Relaxed surfaces of CsTl3Br4 (Pm-3m)

Miller indices refer to the conventional cell with roughly a = 6.7 Å. A slab's termination, or an adsorbate's site, needn't be the most stable one. Unless it was free, the lattice is the bulk crystal's, which may come from another functional.

A (100) slab (8 Br, 2 Cs and 6 Tl atoms), relaxed in r2SCAN+rVV10 with the first 8 atoms held:
16
Lattice="6.7667 0 0 0 6.7667 0 0 0 26.5301" pbc="T T F"
Br 0 0 11.573
Tl 3.383 0 11.573
Tl 0 3.383 11.573
Br 3.383 3.383 11.573
Cs 0 0 14.957
Br 3.383 0 14.957
Br 0 3.383 14.957
Tl 3.383 3.383 14.957
Cs 0 0 7.92
Br 3.383 0 8.391
Br 0 3.383 8.391
Tl 3.383 3.383 8.501
Br 3.383 3.383 18.077
Tl 3.383 0 18.181
Tl 0 3.383 18.181
Br 0 0 18.419

A (110) slab (12 Br, 3 Cs and 9 Tl atoms), relaxed in r2SCAN+rVV10:
24
Lattice="6.7667 0 0 0 9.5696 0 0 0 30.7344" pbc="T T F"
Br 0 7.431 8.454
Tl 3.383 7.405 8.562
Cs 0 4.383 10.183
Br 3.383 5.134 10.669
Tl 0 9.365 10.815
Br 3.383 9.49 10.815
Br 0 6.943 12.727
Tl 3.383 2.483 12.996
Br 0 2.455 13.134
Tl 3.383 7.156 13.088
Br 3.383 0.324 15.367
Tl 0 4.726 15.367
Br 3.383 4.708 15.367
Cs 0 9.3 15.367
Br 0 2.455 17.6
Tl 3.383 7.156 17.646
Tl 3.383 2.483 17.738
Br 0 6.943 18.007
Tl 0 9.365 19.919
Br 3.383 9.49 19.92
Br 3.383 5.134 20.065
Cs 0 4.383 20.551
Tl 3.383 7.405 22.172
Br 0 7.431 22.281

A (310) slab (20 Br, 5 Cs and 15 Tl atoms), relaxed in r2SCAN+rVV10 with the first 12 atoms held:
40
Lattice="6.7667 0 0 0 21.3983 0 0 0 27.0791" pbc="T T F"
Br 0 9.629 12.47
Tl 3.383 9.629 12.47
Br 0 20.328 12.47
Tl 3.383 20.328 12.47
Tl 0 6.419 13.54
Br 3.383 6.419 13.54
Cs 0 17.119 13.54
Br 3.383 17.119 13.54
Br 0 3.21 14.609
Tl 3.383 3.21 14.609
Br 0 13.909 14.609
Tl 3.383 13.909 14.609
Br 0 0.443 8.205
Tl 3.383 0.535 8.287
Cs 0 8.891 9.039
Br 3.383 8.345 9.448
Tl 0 19.089 9.527
Br 3.383 19.108 9.54
Br 0 15.717 10.339
Br 0 5.701 10.398
Tl 3.383 5.48 10.481
Tl 3.383 15.914 10.496
Br 3.383 1.834 11.131
Cs 0 2.288 11.183
Br 3.383 12.847 11.527
Tl 0 12.838 11.595
Br 3.383 10.47 15.62
Tl 0 0.051 15.662
Br 3.383 0.123 15.675
Cs 0 10.71 15.973
Tl 3.383 7.39 16.507
Tl 3.383 18.194 16.603
Br 0 7.361 16.684
Br 0 18.119 16.886
Br 3.383 15.238 17.524
Br 3.383 3.954 17.639
Tl 0 15.213 17.597
Cs 0 4.224 18.129
Tl 3.383 0.967 18.624
Br 0 0.807 18.669

A (210) slab (16 Br, 4 Cs and 12 Tl atoms), relaxed in r2SCAN+rVV10 with the first 16 atoms held:
32
Lattice="6.7667 0 0 0 15.1309 0 0 0 26.9716" pbc="T T F"
Br 0 6.052 11.216
Tl 3.383 6.052 11.216
Tl 0 13.618 11.216
Br 3.383 13.618 11.216
Cs 0 3.026 12.729
Br 3.383 3.026 12.729
Br 0 10.592 12.729
Tl 3.383 10.592 12.729
Br 0 0 14.242
Tl 3.383 0 14.242
Tl 0 7.565 14.242
Br 3.383 7.565 14.242
Br 0 4.539 15.755
Tl 3.383 4.539 15.755
Cs 0 12.105 15.755
Br 3.383 12.105 15.755
Br 0 12.361 8.408
Tl 0 4.402 8.469
Br 3.383 4.46 8.54
Tl 3.383 12.201 8.467
Cs 0 9.05 9.396
Br 0 1.588 9.55
Tl 3.383 1.604 9.829
Br 3.383 9.354 9.797
Tl 0 1.429 17.07
Br 3.383 1.403 17.114
Br 0 8.809 17.144
Tl 3.383 8.899 17.085
Br 3.383 6.092 18.507
Tl 3.383 13.766 18.482
Br 0 13.964 18.715
Cs 0 5.857 19.007
